Relaxed point defects in Cu2ZnSnSe3S (P1)

Each is one defect in a periodic cell, named by the atoms that it adds and removes. Nearby atoms may have rearranged, and its site needn't be the most stable one. Unless it was free, the lattice is the bulk crystal's, which may come from another functional.

As in place of one Se atom (AsCu12S6Se17Sn6Zn6, charge +1), relaxed in r2SCAN:
48
Lattice="-2.8231 8.4503 5.6113 2.8437 -8.4333 5.6295 11.2493 -0.0026 0.0199" pbc="T T T"
Se 6.943 1.409 1.435
Se 4.396 -1.474 1.451
Se 10.061 -1.517 1.459
As 1.801 1.972 1.601
Cu 5.812 -2.777 2.91
Sn 8.479 -0.051 2.875
Sn 2.922 0.01 2.947
Cu 11.418 -2.805 3.027
Cu 0.188 2.892 3.026
Cu 5.685 2.72 3.073
Se 4.307 -4.163 4.204
S 1.471 -1.496 4.303
S 7.068 -1.524 4.298
Se 9.992 1.45 4.311
S 7.015 4.103 4.265
Se 9.996 -4.231 4.376
S 1.362 4.158 4.489
Se 4.378 1.369 4.554
Zn 5.593 -5.988 5.061
Cu 8.705 -2.561 5.348
Cu 8.415 2.849 5.529
Cu 2.795 -2.819 5.588
Zn 0.095 -0.128 5.616
Zn 5.769 5.531 5.647
Cu 2.82 8.44 5.618
Cu 2.785 2.848 5.671
Zn 11.376 -5.72 5.757
Zn 5.807 -0.188 5.758
Zn 0.047 5.608 5.754
Se 4.214 -1.514 7.036
Se 1.553 1.269 7.022
Se 7.305 1.282 7.011
Se 4.21 4.238 7.027
Se 9.705 4.243 7.015
Se 1.628 -4.33 7.061
Se 9.78 -1.399 7.067
Se 6.702 -4.919 7.254
Sn 5.754 2.745 8.42
Sn -0.015 2.753 8.402
Sn 11.313 -2.894 8.507
Cu 2.977 -0.019 8.486
Sn 5.626 -2.95 8.62
Cu 8.603 0.04 8.629
S 4.393 1.192 9.774
Se 1.551 -1.337 9.943
Se 7.177 -1.393 9.962
S 9.848 1.384 9.954
Cu 10.958 -0.232 10.925

As in place of one Se atom (AsCu32S16Se47Sn16Zn16, charge -1), relaxed in r2SCAN:
128
Lattice="-11.2286 0.0196 11.2209 -11.2212 -11.2523 -0.0143 0.0488 -11.2378 11.2463" pbc="T T T"
As -6.721 -7.21 1.338
Se -9.88 -9.869 1.389
Se -4.245 -4.213 1.397
Se -1.224 -1.537 1.416
Sn -8.285 -5.825 2.768
Sn -13.993 -11.35 2.862
Cu -11.06 -8.427 2.931
Cu -5.484 -8.371 2.949
Cu -5.477 -2.82 2.944
S -9.778 -12.777 4.312
Se -12.516 -9.822 4.32
Se -6.893 -9.813 4.339
S -9.792 -7.131 4.298
S -4.155 -7.143 4.341
Se -6.935 -4.204 4.312
Se -1.28 -4.2 4.336
S -4.186 -1.531 4.312
Cu -8.42 -14.061 5.595
Zn -11.115 -11.366 5.636
Cu -8.446 -8.42 5.584
Zn -11.112 -5.742 5.604
Zn -5.52 -5.706 5.612
Cu -2.825 -2.807 5.599
Zn -5.516 -0.117 5.638
Se -9.616 -15.602 7.032
Se -12.664 -12.669 7.021
Se -7.04 -12.651 7.007
Se -15.263 -9.967 7.011
Se -9.638 -9.968 7.027
Se -4.014 -9.971 7.031
Se -12.671 -7.032 7.001
Se -7.052 -7.035 7.014
Se -1.43 -7.046 7.029
Se -9.65 -4.343 7.016
Se -4.025 -4.345 7.035
Se -7.07 -1.422 7.009
Cu -13.854 -16.863 8.548
Sn -11.16 -14.152 8.489
Sn -16.783 -14.143 8.471
Cu -19.505 -11.244 8.517
Cu -13.874 -11.231 8.549
Sn -16.807 -8.532 8.488
Sn -11.187 -8.522 8.476
Sn -5.555 -8.517 8.484
Cu -13.877 -5.595 8.527
Cu -8.259 -5.605 8.549
Sn -11.19 -2.898 8.472
Cu -8.246 -11.234 8.555
S -12.565 -15.594 9.927
S -6.935 -15.59 9.942
Se -15.309 -12.625 9.947
Se -9.672 -12.634 9.947
Se -4.059 -12.626 9.945
S -18.224 -9.978 9.89
S -12.592 -9.954 9.931
S -6.962 -9.955 9.932
S -1.34 -9.955 9.936
Se -15.312 -6.986 9.913
Se -9.703 -7 9.94
S -12.603 -4.325 9.918
S -6.979 -4.323 9.93
Se -9.718 -1.371 9.938
Se -9.655 -18.27 9.97
Se -4.074 -7.003 9.957
Cu -11.184 -16.858 11.219
Cu -5.61 -16.87 11.244
Zn -19.531 -14.159 11.243
Zn -13.899 -14.178 11.246
Cu -16.851 -11.216 11.202
Cu -11.227 -11.244 11.203
Cu -5.604 -11.24 11.214
Cu 0.016 -11.238 11.222
Zn -13.943 -8.537 11.247
Cu -11.246 -5.608 11.204
Cu -5.618 -5.606 11.213
Zn -13.93 -2.902 11.24
Zn -13.889 -19.801 11.257
Zn -8.294 -14.208 11.28
Zn -19.473 -8.512 11.309
Zn -8.302 -8.546 11.253
Se -12.407 -18.404 12.638
Se -15.457 -15.47 12.634
Se -18.057 -12.764 12.634
Se -12.401 -12.806 12.634
Se -6.801 -12.781 12.644
Se -9.85 -9.844 12.638
Se -12.452 -7.143 12.637
Se -6.821 -7.149 12.645
Se -9.861 -4.217 12.636
Se -9.821 -15.478 12.679
Se -4.221 -9.851 12.651
Se -15.491 -9.819 12.656
Sn -19.583 -16.954 14.091
Sn -13.95 -16.958 14.096
Sn -19.603 -11.308 14.088
Sn -13.963 -11.337 14.056
Sn -8.345 -11.337 14.099
Sn -14 -5.697 14.093
Cu -16.652 -19.668 14.165
Cu -11.025 -14.05 14.184
Cu -22.29 -14.037 14.157
Cu -16.666 -14.031 14.162
Cu -11.06 -8.408 14.168
S -15.369 -18.387 15.54
S -15.376 -12.749 15.53
Se -12.504 -9.811 15.546
S -9.772 -7.133 15.548
Se -18.104 -15.433 15.554
Se -12.486 -15.428 15.566
S -9.759 -12.755 15.554
Se -6.872 -9.811 15.567
Cu -14.009 -19.668 16.826
Cu -14.026 -14.034 16.817
Cu -8.405 -14.049 16.822
Zn -16.718 -11.34 16.848
Cu -14.031 -8.421 16.825
Cu -8.412 -8.415 16.832
Zn -22.33 -16.973 16.863
Zn -16.701 -16.979 16.874
Zn -11.098 -11.34 16.861
Se -12.641 -12.649 18.25
Se -18.249 -18.281 18.252
Se -15.231 -15.567 18.253
Se -9.624 -9.953 18.257
Sn -22.368 -19.744 19.712
Sn -16.787 -14.125 19.71
Cu -19.459 -16.852 19.794
Cu -13.848 -11.214 19.779

As in place of one Se atom (AsCu32S16Se47Sn16Zn16, atomic moments summing to 0.8 μB), relaxed in r2SCAN:
128
Lattice="-11.2286 0.0196 11.2209 -11.2212 -11.2523 -0.0143 0.0488 -11.2378 11.2463" pbc="T T T"
As -6.719 -7.213 1.348
Se -9.862 -9.836 1.378
Se -4.267 -4.223 1.42
Se -1.229 -1.537 1.418
Sn -8.295 -5.802 2.774
Cu -11.065 -14.052 2.939
Sn -13.996 -11.338 2.858
Cu -11.064 -8.422 2.928
Cu -5.49 -8.369 2.951
Cu -5.486 -2.808 2.953
S -9.777 -12.767 4.304
Se -12.515 -9.81 4.316
Se -6.9 -9.804 4.337
S -4.155 -7.153 4.35
S -9.787 -7.128 4.292
Se -6.937 -4.195 4.319
Se -1.288 -4.194 4.335
S -4.182 -1.526 4.309
Cu -8.425 -14.051 5.595
Zn -11.115 -11.357 5.63
Cu -8.453 -8.414 5.591
Cu -2.8 -8.442 5.615
Zn -11.113 -5.734 5.601
Zn -5.521 -5.707 5.615
Cu -2.827 -2.801 5.604
Zn -5.52 -0.115 5.631
Se -9.62 -15.593 7.026
Se -12.664 -12.66 7.014
Se -7.041 -12.65 7.011
Se -15.26 -9.971 7.005
Se -9.637 -9.964 7.024
Se -4.014 -9.972 7.038
Se -12.674 -7.029 7.001
Se -7.058 -7.027 7.016
Se -1.433 -7.038 7.032
Se -9.655 -4.339 7.022
Se -4.026 -4.341 7.031
Se -7.072 -1.417 7.01
Cu -13.86 -16.856 8.55
Sn -16.787 -14.142 8.471
Sn -11.163 -14.147 8.486
Cu -19.51 -11.247 8.522
Cu -13.876 -11.232 8.548
Sn -16.811 -8.537 8.466
Sn -11.184 -8.517 8.479
Sn -5.558 -8.513 8.485
Cu -13.882 -5.601 8.532
Sn -11.2 -2.896 8.477
Cu -8.237 -16.862 8.569
Cu -8.249 -11.229 8.554
Cu -2.624 -11.235 8.567
Cu -8.264 -5.601 8.554
S -12.57 -15.586 9.925
S -6.94 -15.588 9.94
Se -15.313 -12.619 9.945
Se -9.677 -12.626 9.944
S -18.221 -9.976 9.89
S -12.588 -9.958 9.925
S -6.965 -9.951 9.931
S -1.343 -9.955 9.943
Se -15.312 -7.005 9.913
Se -9.706 -6.993 9.946
S -12.613 -4.328 9.927
S -6.981 -4.32 9.931
Se -9.727 -1.366 9.944
Se -9.674 -18.255 9.955
Se -4.069 -12.625 9.955
Se -4.08 -6.994 9.957
Cu -11.197 -16.849 11.222
Zn -19.534 -14.157 11.242
Zn -13.905 -14.171 11.244
Cu -16.853 -11.217 11.205
Cu -11.229 -11.242 11.208
Cu -5.61 -11.233 11.218
Cu 0.019 -11.226 11.242
Cu -11.248 -5.604 11.21
Cu -5.623 -5.601 11.216
Zn -13.944 -2.907 11.242
Zn -13.895 -19.79 11.254
Zn -8.299 -14.193 11.274
Zn -13.93 -8.551 11.254
Zn -19.474 -8.484 11.251
Zn -8.303 -8.542 11.255
Se -12.412 -18.397 12.638
Se -15.463 -15.463 12.633
Se -18.057 -12.763 12.632
Se -12.407 -12.798 12.636
Se -6.805 -12.776 12.645
Se -9.852 -9.843 12.639
Se -4.226 -9.843 12.648
Se -12.449 -7.146 12.639
Se -6.822 -7.145 12.645
Se -9.864 -4.212 12.638
Se -9.826 -15.471 12.673
Se -15.487 -9.826 12.655
Sn -13.957 -16.952 14.094
Sn -19.602 -11.302 14.076
Sn -13.962 -11.337 14.067
Sn -8.35 -11.335 14.102
Sn -13.997 -5.709 14.1
Sn -8.364 -5.7 14.104
Cu -16.657 -19.664 14.165
Cu -16.67 -14.03 14.164
Cu -11.032 -14.047 14.183
Cu -11.06 -8.411 14.172
S -15.37 -18.386 15.539
S -15.381 -12.749 15.533
S -9.776 -7.131 15.548
Se -18.11 -15.426 15.555
Se -12.49 -15.423 15.567
S -9.762 -12.757 15.554
Se -12.503 -9.809 15.554
Se -6.876 -9.806 15.568
Cu -14.011 -19.664 16.828
Cu -14.03 -14.033 16.822
Cu -8.412 -14.045 16.831
Zn -16.716 -11.332 16.848
Cu -8.416 -8.412 16.833
Zn -22.331 -16.969 16.86
Zn -16.706 -16.976 16.862
Zn -11.099 -11.343 16.863
Se -18.256 -18.273 18.251
Se -15.229 -15.574 18.254
Se -12.648 -12.645 18.256
Se -9.62 -9.955 18.258
Sn -22.376 -19.752 19.703
Sn -16.78 -14.124 19.703
Cu -16.807 -16.857 22.45
